Relaxed structures from a DFT study of Cl substituting for Ti at the (011) twin boundary in C54 TiSi2

They can include metastable forms and reference structures, such as a clean host or a free molecule. Learned potentials proposed many of the starting structures, and made any amorphous part.

A slab (128 Si and 64 Ti atoms), relaxed in r2SCAN with the first 40 atoms held:
192
Lattice="9.5577 5.9227 0 -9.5577 5.9227 0 0 0 36.36" pbc="T T F"
Si 0.636 0.672 14.702
Si -5.349 3.63 14.705
Si -0.57 3.63 14.705
Si 4.209 3.63 14.705
Si -4.143 6.595 14.702
Si 0.636 6.595 14.702
Si 5.415 6.595 14.702
Si -0.57 9.553 14.705
Si -2.964 2.669 15.547
Si 1.815 2.669 15.547
Si -6.527 5.633 15.548
Si -1.748 5.633 15.548
Si 3.031 5.633 15.548
Si 7.81 5.633 15.548
Si -2.964 8.592 15.547
Si 1.815 8.592 15.547
Ti -0.604 1.732 16.701
Ti -4.108 4.691 16.7
Ti 0.671 4.692 16.7
Ti 5.45 4.691 16.7
Ti -5.383 7.656 16.701
Ti -0.604 7.655 16.701
Ti 4.175 7.655 16.701
Ti 0.671 10.614 16.7
Si -2.963 2.673 17.856
Si 1.816 2.673 17.856
Si -6.526 5.635 17.856
Si -1.747 5.635 17.856
Si 3.032 5.635 17.856
Si 7.811 5.635 17.856
Si -2.963 8.596 17.856
Si 1.816 8.596 17.856
Si 0.637 0.671 18.694
Si -5.348 3.632 18.695
Si -0.569 3.632 18.695
Si 4.21 3.632 18.695
Si -4.142 6.594 18.694
Si 0.637 6.594 18.694
Si 5.416 6.594 18.694
Si -0.569 9.555 18.695
Ti 3.533 9.104 6.096
Si 4.086 4 6.605
Si 0.253 2.59 6.733
Si -5.367 5.418 6.836
Si 5.484 7.868 6.831
Si -4.094 8.024 6.767
Si 0.824 8.079 6.833
Si -0.602 5.024 6.919
Si -0.492 11.144 6.897
Ti -3.035 4.295 7.721
Ti 6.606 4.389 7.735
Ti -1.746 7.29 7.702
Ti -6.556 7.491 7.735
Ti -1.772 1.351 7.807
Ti 1.798 4.26 7.847
Ti 3.088 7.142 7.842
Ti 1.826 10.323 7.778
Si -5.401 3.436 8.629
Si 0.622 6.356 8.605
Si -0.539 9.347 8.569
Si 0.639 0.535 8.674
Si -4.14 6.386 8.686
Si -0.616 3.38 8.812
Si 5.489 6.39 8.822
Si 4.222 3.454 8.884
Si -6.528 5.43 9.73
Si -1.772 5.384 9.7
Si 7.846 5.367 9.741
Si 1.805 8.342 9.736
Si -2.935 8.362 9.703
Si -2.96 2.437 9.751
Si 1.81 2.423 9.805
Si 2.999 5.359 9.823
Ti -0.56 1.49 10.736
Ti -4.165 4.45 10.679
Ti 0.621 4.462 10.742
Ti -5.331 7.426 10.707
Ti -0.56 7.404 10.665
Ti 4.198 7.433 10.713
Ti 0.629 10.386 10.685
Ti 5.435 4.455 10.754
Si -1.766 3.529 11.692
Si 3.023 3.507 11.721
Si -7.729 6.49 11.682
Si -2.949 6.48 11.666
Si 1.804 6.498 11.689
Si 6.618 6.488 11.678
Si -1.743 9.438 11.671
Si 3.002 9.464 11.664
Si 0.627 2.515 12.733
Si -5.329 5.476 12.71
Si -0.567 5.478 12.726
Si 4.218 5.487 12.724
Si -4.146 8.423 12.726
Si 5.399 8.443 12.712
Si 0.609 8.453 12.703
Si -0.551 11.393 12.718
Ti -1.743 1.59 13.673
Ti -2.971 4.551 13.671
Ti 1.808 4.555 13.681
Ti 6.593 4.55 13.664
Ti -6.519 7.506 13.678
Ti -1.747 7.514 13.67
Ti 3.03 7.519 13.665
Ti 1.813 10.475 13.675
Ti -1.744 1.593 19.729
Ti -2.968 4.556 19.728
Ti 1.812 4.554 19.725
Ti 6.593 4.557 19.73
Ti -6.524 7.52 19.729
Ti -1.744 7.519 19.73
Ti 3.033 7.517 19.728
Ti 1.812 10.477 19.726
Si 0.623 2.531 20.684
Si -5.335 5.493 20.681
Si -0.556 5.485 20.68
Si 4.223 5.489 20.68
Si 5.4 8.449 20.681
Si -4.156 8.454 20.68
Si 0.622 8.452 20.687
Si -0.552 11.406 20.684
Si -1.758 3.539 21.724
Si 3.017 3.541 21.726
Si -7.74 6.499 21.718
Si -2.957 6.501 21.723
Si 1.818 6.49 21.718
Si 6.599 6.498 21.723
Si -1.757 9.469 21.736
Si 3.024 9.458 21.718
Ti -0.567 1.501 22.675
Ti -4.148 4.459 22.674
Ti 0.622 4.456 22.681
Ti 5.403 4.462 22.682
Ti -5.34 7.429 22.673
Ti -0.568 7.417 22.682
Ti 4.214 7.418 22.677
Ti 0.626 10.387 22.7
Si -2.954 2.419 23.638
Si 1.82 2.414 23.633
Si -6.53 5.402 23.619
Si -1.758 5.375 23.641
Si 3.013 5.379 23.639
Si 7.795 5.389 23.649
Si -2.963 8.346 23.639
Si 1.82 8.335 23.618
Si 0.608 0.47 24.684
Si -5.335 3.439 24.672
Si -0.562 3.423 24.688
Si 4.218 3.435 24.691
Si -4.148 6.383 24.658
Si 0.627 6.38 24.678
Si 5.407 6.387 24.674
Si -0.571 9.383 24.715
Ti -1.748 1.395 25.649
Ti -6.544 7.334 25.64
Ti -1.747 7.324 25.619
Ti 3.029 7.334 25.618
Ti 1.832 10.262 25.561
Ti -2.96 4.338 25.653
Ti 1.817 4.331 25.654
Ti 6.603 4.355 25.669
Si -5.381 5.329 26.604
Si -0.571 5.301 26.642
Si 4.191 5.31 26.642
Si -4.117 8.228 26.636
Si 0.648 8.221 26.613
Si 5.431 8.219 26.641
Si 0.662 2.274 26.661
Si -0.492 11.184 26.715
Si -7.804 6.153 27.547
Si -2.952 6.254 27.524
Si 1.839 6.256 27.523
Si 3.086 9.245 27.54
Si -1.727 3.281 27.636
Si 3.042 3.268 27.632
Si 6.611 6.253 27.558
Si -1.742 9.199 27.614
Ti -4.197 4.308 28.533
Ti -0.597 1.224 28.64
Ti 0.649 4.268 28.574
Ti 5.383 4.259 28.558
Ti -5.366 7.127 28.592
Ti -0.593 7.13 28.618
Ti 4.157 7.192 28.62
Si 1.521 8.457 29.172
Si 1.747 2.22 29.462
Si -3.097 2.34 29.452
Si -3.03 8.221 29.479
Si -7.415 5.878 29.847
Si -2.634 5.944 29.848
Si 6.754 6.026 29.899
Si 1.932 6.197 29.859

A slab (1 Cl, 128 Si and 63 Ti atoms), relaxed in r2SCAN with the first 40 atoms held:
192
Lattice="9.5577 5.9227 0 -9.5577 5.9227 0 0 0 36.36" pbc="T T F"
Si 0.636 0.672 14.702
Si -5.349 3.63 14.705
Si -0.57 3.63 14.705
Si 4.209 3.63 14.705
Si -4.143 6.595 14.702
Si 0.636 6.595 14.702
Si 5.415 6.595 14.702
Si -0.57 9.553 14.705
Si -2.964 2.669 15.547
Si 1.815 2.669 15.547
Si -6.527 5.633 15.548
Si -1.748 5.633 15.548
Si 3.031 5.633 15.548
Si 7.81 5.633 15.548
Si -2.964 8.592 15.547
Si 1.815 8.592 15.547
Ti -0.604 1.732 16.701
Ti -4.108 4.691 16.7
Ti 0.671 4.692 16.7
Ti 5.45 4.691 16.7
Ti -5.383 7.656 16.701
Ti -0.604 7.655 16.701
Ti 4.175 7.655 16.701
Ti 0.671 10.614 16.7
Si -2.963 2.673 17.856
Si 1.816 2.673 17.856
Si -6.526 5.635 17.856
Si -1.747 5.635 17.856
Si 3.032 5.635 17.856
Si 7.811 5.635 17.856
Si -2.963 8.596 17.856
Si 1.816 8.596 17.856
Si 0.637 0.671 18.694
Si -5.348 3.632 18.695
Si -0.569 3.632 18.695
Si 4.21 3.632 18.695
Si -4.142 6.594 18.694
Si 0.637 6.594 18.694
Si 5.416 6.594 18.694
Si -0.569 9.555 18.695
Cl -3.275 8.879 5.513
Si 4.259 3.129 6.438
Si 4.538 9.016 6.536
Si -0.081 9.062 6.484
Si -0.71 3.668 6.562
Si 0.646 1.764 6.663
Si 4.09 5.407 6.814
Si -0.481 11.339 6.821
Si -5.383 5.37 6.942
Ti 6.638 4.309 7.619
Ti 1.748 4.281 7.743
Ti -1.735 1.413 7.806
Ti -3.008 4.239 7.784
Ti 2.957 7.338 7.811
Ti -6.591 7.363 7.775
Ti 1.845 10.237 7.796
Si 5.442 6.326 8.697
Si 0.653 0.429 8.768
Si 4.246 3.394 8.779
Si -4.081 6.341 8.775
Si 0.689 6.371 8.794
Si -0.601 9.194 8.783
Si -5.362 3.379 8.854
Si -0.619 3.46 8.878
Si -2.88 8.364 9.604
Si -2.986 2.415 9.744
Si 7.845 5.324 9.699
Si -6.494 5.384 9.74
Si -1.782 5.409 9.742
Si 3.025 5.366 9.717
Si 1.794 8.369 9.749
Si 1.813 2.421 9.79
Ti -0.574 1.493 10.711
Ti 0.645 4.471 10.743
Ti 5.417 4.463 10.703
Ti -5.335 7.422 10.702
Ti 4.228 7.385 10.707
Ti 0.626 10.376 10.727
Ti -4.15 4.456 10.758
Ti -0.553 7.411 10.765
Si -2.961 6.526 11.646
Si -1.765 3.545 11.671
Si 3.032 3.539 11.69
Si -7.733 6.496 11.681
Si 1.843 6.495 11.671
Si 6.612 6.488 11.665
Si 3.025 9.438 11.692
Si -1.781 9.464 11.654
Si 0.617 2.52 12.721
Si -5.345 5.483 12.729
Si -0.56 5.478 12.729
Si 4.23 5.48 12.72
Si 0.631 8.446 12.732
Si 5.406 8.429 12.724
Si -4.16 8.452 12.71
Si -0.561 11.391 12.727
Ti -1.749 1.591 13.669
Ti -2.97 4.554 13.672
Ti 1.811 4.552 13.675
Ti 6.589 4.554 13.675
Ti -6.526 7.517 13.675
Ti -1.749 7.518 13.651
Ti 3.036 7.515 13.674
Ti 1.812 10.475 13.675
Ti -1.744 1.595 19.73
Ti -2.967 4.557 19.727
Ti 1.812 4.557 19.728
Ti 6.591 4.557 19.727
Ti -6.523 7.518 19.729
Ti -1.744 7.517 19.729
Ti 3.035 7.518 19.729
Ti 1.813 10.479 19.727
Si 0.623 2.529 20.683
Si -5.334 5.487 20.681
Si -0.555 5.488 20.681
Si 4.223 5.487 20.681
Si -4.155 8.451 20.683
Si 0.624 8.451 20.683
Si 5.402 8.451 20.683
Si -0.555 11.411 20.682
Si -1.757 3.541 21.725
Si 3.023 3.541 21.724
Si -7.737 6.496 21.721
Si -2.958 6.496 21.721
Si 1.821 6.497 21.721
Si 6.599 6.497 21.721
Si -1.756 9.463 21.724
Si 3.022 9.463 21.725
Ti -0.562 1.498 22.678
Ti -4.153 4.46 22.681
Ti 0.626 4.46 22.68
Ti 5.405 4.46 22.681
Ti -5.341 7.421 22.678
Ti -0.562 7.42 22.678
Ti 4.217 7.42 22.679
Ti 0.626 10.383 22.681
Si -2.954 2.422 23.635
Si 1.825 2.422 23.635
Si -6.539 5.382 23.639
Si -1.76 5.382 23.639
Si 3.019 5.382 23.639
Si 7.798 5.382 23.639
Si -2.954 8.345 23.635
Si 1.825 8.345 23.635
Si 0.633 0.456 24.667
Si -5.336 3.437 24.684
Si -0.557 3.437 24.684
Si 4.222 3.437 24.684
Si -4.146 6.379 24.667
Si 0.633 6.379 24.667
Si 5.412 6.379 24.668
Si -0.557 9.359 24.684
Ti -1.743 1.41 25.631
Ti -6.522 7.332 25.631
Ti -1.743 7.332 25.631
Ti 3.036 7.332 25.63
Ti -2.956 4.339 25.654
Ti 1.823 4.339 25.655
Ti 6.602 4.339 25.654
Ti 1.823 10.262 25.654
Si 0.664 2.294 26.633
Si -5.355 5.305 26.632
Si -0.576 5.305 26.633
Si 4.202 5.305 26.633
Si -4.114 8.217 26.634
Si 0.664 8.217 26.633
Si 5.443 8.217 26.634
Si -0.577 11.227 26.632
Si -7.723 6.259 27.54
Si -2.945 6.259 27.54
Si 1.834 6.259 27.54
Si 6.613 6.259 27.54
Si -1.722 3.275 27.624
Si 3.057 3.275 27.624
Si -1.721 9.198 27.624
Si 3.057 9.198 27.624
Ti -0.565 1.225 28.611
Ti -4.159 4.274 28.558
Ti 0.62 4.274 28.558
Ti 5.4 4.274 28.557
Ti -5.343 7.148 28.611
Ti -0.564 7.148 28.611
Ti 4.215 7.148 28.611
Ti 0.62 10.197 28.557
Si -3.042 2.278 29.452
Si 1.737 2.277 29.451
Si -3.041 8.2 29.452
Si 1.737 8.2 29.452
Si -7.383 5.938 29.86
Si -2.604 5.938 29.86
Si 2.173 5.939 29.86
Si 6.952 5.939 29.86
